Relaxed structures: Fr2NbSeBr5

Films of Fr2NbSeBr5 with (100) faces were cut to different thicknesses. Each has the bulk's composition, and bare surfaces. Indices refer to the conventional cell of the ordered crystal (I4mm). The in-plane lattice was held at the bulk's, and all atoms relaxed.

Fr2NbSeBr5 (I4mm), relaxed in PBEsol:
{"group": "I4mm", "cell": {"a": 7.554, "c": 10.946}, "sites": [["Br", "2a", 0, 0, 0.477], ["Br", "8c", 0.239, 0.239, 0.2499], ["Fr", "4b", 0, 0.5, 0.4989], ["Nb", "2a", 0, 0, 0.2255], ["Se", "2a", 0, 0, 0.013]]}

The (100) surface of Fr2NbSeBr5 (I4mm), 3.8 Å film, relaxed in HSE06:
9
Lattice="11.3365 0 0 0 7.8314 0 0 0 16.6107" pbc="T T F"
Br 8.485 2.102 6.483
Br 8.485 5.729 6.483
Fr 6.091 0 8.305
Fr 10.929 0 8.305
Se 5.925 3.916 8.305
Nb 8.228 3.916 8.305
Br 10.988 3.916 8.305
Br 8.485 2.102 10.127
Br 8.485 5.729 10.127

The (100) surface of Fr2NbSeBr5 (I4mm), 3.8 Å film, relaxed in PBEsol:
9
Lattice="10.9476 0 0 0 7.5544 0 0 0 16.6107" pbc="T T F"
Br 8.199 1.972 6.489
Br 8.199 5.582 6.489
Fr 5.812 0 8.305
Fr 10.612 0 8.305
Se 5.629 3.777 8.305
Nb 7.954 3.777 8.305
Br 10.685 3.777 8.305
Br 8.199 1.972 10.122
Br 8.199 5.582 10.122

The (100) surface of Fr2NbSeBr5 (I4mm), 3.8 Å film, relaxed in r2SCAN:
9
Lattice="11.1804 0 0 0 7.7273 0 0 0 16.6107" pbc="T T F"
Br 8.37 2.045 6.477
Br 8.37 5.682 6.477
Fr 5.928 0 8.305
Fr 10.844 0 8.305
Se 5.792 3.864 8.305
Nb 8.115 3.864 8.305
Br 10.894 3.864 8.305
Br 8.37 2.045 10.134
Br 8.37 5.682 10.134

The (100) surface of Fr2NbSeBr5 (I4mm), 7.6 Å film, relaxed in HSE06:
18
Lattice="11.3365 0 0 0 7.8314 0 0 0 20.3884" pbc="T T F"
Br 8.482 2.055 6.536
Br 8.482 5.776 6.536
Se 5.917 3.916 8.247
Nb 8.219 3.916 8.233
Fr 11.169 0 8.345
Br 10.995 3.916 8.25
Fr 5.838 0 8.539
Br 2.831 1.765 10.222
Br 8.499 2.151 10.166
Br 8.499 5.68 10.166
Br 2.831 6.067 10.222
Fr 0.169 3.916 11.85
Fr 5.501 3.916 12.043
Se 0.249 0 12.141
Br 5.327 0 12.138
Nb 2.55 0 12.156
Br 2.814 1.86 13.852
Br 2.814 5.971 13.852

The (100) surface of Fr2NbSeBr5 (I4mm), 7.6 Å film, relaxed in PBEsol:
18
Lattice="10.9476 0 0 0 7.5544 0 0 0 20.3884" pbc="T T F"
Br 8.195 1.922 6.584
Br 8.195 5.632 6.584
Se 5.621 3.777 8.297
Nb 7.942 3.777 8.276
Br 10.689 3.777 8.29
Fr 10.813 0 8.398
Fr 5.607 0 8.538
Br 2.739 1.759 10.188
Br 8.213 2.018 10.201
Br 8.213 5.536 10.201
Br 2.739 5.796 10.188
Fr 0.133 3.777 11.85
Fr 5.34 3.777 11.99
Se 0.147 0 12.091
Nb 2.469 0 12.112
Br 5.216 0 12.098
Br 2.722 1.855 13.805
Br 2.722 5.699 13.805

The (100) surface of Fr2NbSeBr5 (I4mm), 7.6 Å film, relaxed in r2SCAN:
18
Lattice="11.1804 0 0 0 7.7273 0 0 0 20.3884" pbc="T T F"
Br 8.365 2.003 6.522
Br 8.365 5.725 6.522
Nb 8.108 3.864 8.235
Fr 11.046 0 8.345
Se 5.788 3.864 8.263
Br 10.899 3.864 8.261
Fr 5.717 0 8.496
Br 2.791 1.781 10.219
Br 8.381 2.083 10.169
Br 8.381 5.645 10.169
Br 2.791 5.946 10.219
Fr 0.127 3.864 11.892
Fr 5.456 3.864 12.043
Se 0.198 0 12.126
Br 5.309 0 12.128
Nb 2.518 0 12.154
Br 2.775 1.861 13.866
Br 2.775 5.866 13.866

The (100) surface of Fr2NbSeBr5 (I4mm), 11.3 Å film, relaxed in HSE06:
27
Lattice="11.3365 0 0 0 7.8314 0 0 0 24.1661" pbc="T T F"
Br 8.512 2.073 6.393
Br 8.512 5.758 6.393
Nb 8.233 3.916 8.111
Fr 11.13 0 8.241
Se 5.931 3.916 8.151
Br 11 3.916 8.227
Fr 5.865 0 8.433
Br 8.487 2.126 10.019
Br 8.487 5.705 10.019
Br 2.816 1.801 10.265
Br 2.816 6.03 10.265
Se 0.229 0 12.083
Nb 2.529 0 12.083
Br 5.33 0 12.083
Fr 5.702 3.916 12.083
Fr 11.26 3.916 12.083
Br 2.816 1.801 13.901
Br 2.816 6.03 13.901
Br 8.487 2.126 14.147
Br 8.487 5.705 14.147
Fr 5.865 0 15.733
Fr 11.13 0 15.925
Br 11 3.916 15.939
Se 5.931 3.916 16.015
Nb 8.233 3.916 16.055
Br 8.512 2.073 17.773
Br 8.512 5.758 17.773

The (100) surface of Fr2NbSeBr5 (I4mm), 11.3 Å film, relaxed in PBEsol:
27
Lattice="10.9476 0 0 0 7.5544 0 0 0 24.1661" pbc="T T F"
Br 8.215 1.944 6.522
Br 8.215 5.611 6.522
Nb 7.954 3.777 8.244
Se 5.631 3.777 8.301
Br 10.694 3.777 8.33
Fr 10.787 0 8.362
Fr 5.628 0 8.496
Br 8.211 1.993 10.137
Br 8.211 5.562 10.137
Br 2.723 1.798 10.271
Br 2.723 5.757 10.271
Se 0.122 0 12.083
Nb 2.442 0 12.083
Br 5.21 0 12.083
Fr 5.501 3.777 12.083
Fr 10.89 3.777 12.083
Br 2.723 1.798 13.895
Br 2.723 5.757 13.895
Br 8.211 1.993 14.029
Br 8.211 5.562 14.029
Fr 5.628 0 15.67
Fr 10.787 0 15.804
Br 10.694 3.777 15.836
Se 5.631 3.777 15.865
Nb 7.954 3.777 15.922
Br 8.215 1.944 17.644
Br 8.215 5.611 17.644

The (100) surface of Fr2NbSeBr5 (I4mm), 11.3 Å film, relaxed in r2SCAN:
27
Lattice="11.1804 0 0 0 7.7273 0 0 0 24.1661" pbc="T T F"
Br 8.387 2.018 6.425
Br 8.387 5.709 6.425
Se 5.797 3.864 8.208
Nb 8.119 3.864 8.16
Fr 11.018 0 8.269
Br 10.905 3.864 8.26
Fr 5.738 0 8.42
Br 8.376 2.063 10.067
Br 8.376 5.664 10.067
Br 2.777 1.812 10.259
Br 2.777 5.915 10.259
Se 0.176 0 12.083
Nb 2.495 0 12.083
Br 5.306 0 12.083
Fr 5.612 3.864 12.083
Fr 11.117 3.864 12.083
Br 2.777 1.812 13.908
Br 2.777 5.915 13.908
Br 8.376 2.063 14.1
Br 8.376 5.664 14.1
Fr 5.738 0 15.746
Fr 11.018 0 15.897
Br 10.905 3.864 15.906
Se 5.797 3.864 15.959
Nb 8.119 3.864 16.006
Br 8.387 2.018 17.741
Br 8.387 5.709 17.741

The (100) surface of Fr2NbSeBr5 (I4mm), 15.1 Å film, relaxed in HSE06:
36
Lattice="11.3365 0 0 0 7.8314 0 0 0 27.9437" pbc="T T F"
Br 8.515 2.069 6.347
Br 8.515 5.762 6.347
Se 5.938 3.916 8.09
Nb 8.24 3.916 8.06
Fr 11.144 0 8.173
Br 11.007 3.916 8.171
Fr 5.868 0 8.397
Br 8.492 2.13 9.974
Br 8.492 5.701 9.974
Br 2.832 1.789 10.151
Br 2.832 6.043 10.151
Se 0.232 0 12.005
Nb 2.534 0 11.991
Fr 5.663 3.916 11.993
Fr 11.286 3.916 11.986
Br 5.323 0 12.054
Br 2.804 1.826 13.775
Br 2.804 6.006 13.775
Br 8.473 2.09 14.169
Br 8.473 5.742 14.169
Se 5.9 3.916 15.939
Br 10.991 3.916 15.89
Fr 5.618 0 15.958
Fr 11.331 0 15.951
Nb 8.203 3.916 15.952
Br 8.5 2.127 17.792
Br 8.5 5.704 17.792
Br 2.824 1.786 17.969
Br 2.824 6.046 17.969
Fr 0.2 3.916 19.547
Br 5.339 0 19.772
Fr 5.476 3.916 19.771
Se 0.27 0 19.854
Nb 2.572 0 19.884
Br 2.847 1.847 21.597
Br 2.847 5.985 21.597

The (100) surface of Fr2NbSeBr5 (I4mm), 15.1 Å film, relaxed in PBEsol:
36
Lattice="10.9476 0 0 0 7.5544 0 0 0 27.9437" pbc="T T F"
Br 8.218 1.939 6.542
Br 8.218 5.615 6.542
Se 5.634 3.777 8.303
Nb 7.958 3.777 8.256
Br 10.696 3.777 8.336
Fr 10.795 0 8.374
Fr 5.63 0 8.516
Br 2.732 1.782 10.228
Br 8.212 1.997 10.158
Br 8.212 5.557 10.158
Br 2.732 5.772 10.228
Se 0.131 0 12.09
Nb 2.453 0 12.068
Br 5.213 0 12.113
Fr 5.473 3.777 12.059
Fr 10.91 3.777 12.058
Br 2.722 1.822 13.842
Br 2.722 5.733 13.842
Br 8.196 1.955 14.102
Br 8.196 5.599 14.102
Br 10.687 3.777 15.83
Fr 0 0 15.885
Fr 5.436 0 15.885
Se 5.604 3.777 15.853
Nb 7.927 3.777 15.876
Br 8.206 1.995 17.716
Br 8.206 5.559 17.716
Br 2.739 1.78 17.786
Br 2.739 5.775 17.786
Fr 0.156 3.777 19.427
Se 0.161 0 19.641
Br 5.222 0 19.608
Fr 5.321 3.777 19.57
Nb 2.484 0 19.687
Br 2.744 1.838 21.402
Br 2.744 5.716 21.402

The (100) surface of Fr2NbSeBr5 (I4mm), 15.1 Å film, relaxed in r2SCAN:
36
Lattice="11.1804 0 0 0 7.7273 0 0 0 27.9437" pbc="T T F"
Br 8.393 2.013 6.395
Br 8.393 5.714 6.395
Nb 8.123 3.864 8.122
Fr 11.029 0 8.225
Se 5.801 3.864 8.161
Br 10.907 3.864 8.219
Fr 5.741 0 8.398
Br 8.378 2.067 10.036
Br 8.378 5.661 10.036
Br 2.788 1.801 10.18
Br 2.788 5.926 10.18
Se 0.183 0 12.037
Nb 2.503 0 12.028
Fr 5.582 3.864 12.017
Fr 11.135 3.864 12.016
Br 5.308 0 12.072
Br 2.77 1.832 13.821
Br 2.77 5.896 13.821
Br 8.361 2.032 14.123
Br 8.361 5.695 14.123
Fr 5.545 0 15.928
Fr 11.172 0 15.927
Se 5.773 3.864 15.907
Nb 8.094 3.864 15.916
Br 10.898 3.864 15.872
Br 8.378 2.063 17.764
Br 8.378 5.665 17.764
Br 2.788 1.797 17.908
Br 2.788 5.93 17.908
Fr 0.151 3.864 19.546
Br 5.317 0 19.724
Fr 5.439 3.864 19.718
Se 0.211 0 19.783
Nb 2.533 0 19.822
Br 2.803 1.85 21.549
Br 2.803 5.877 21.549
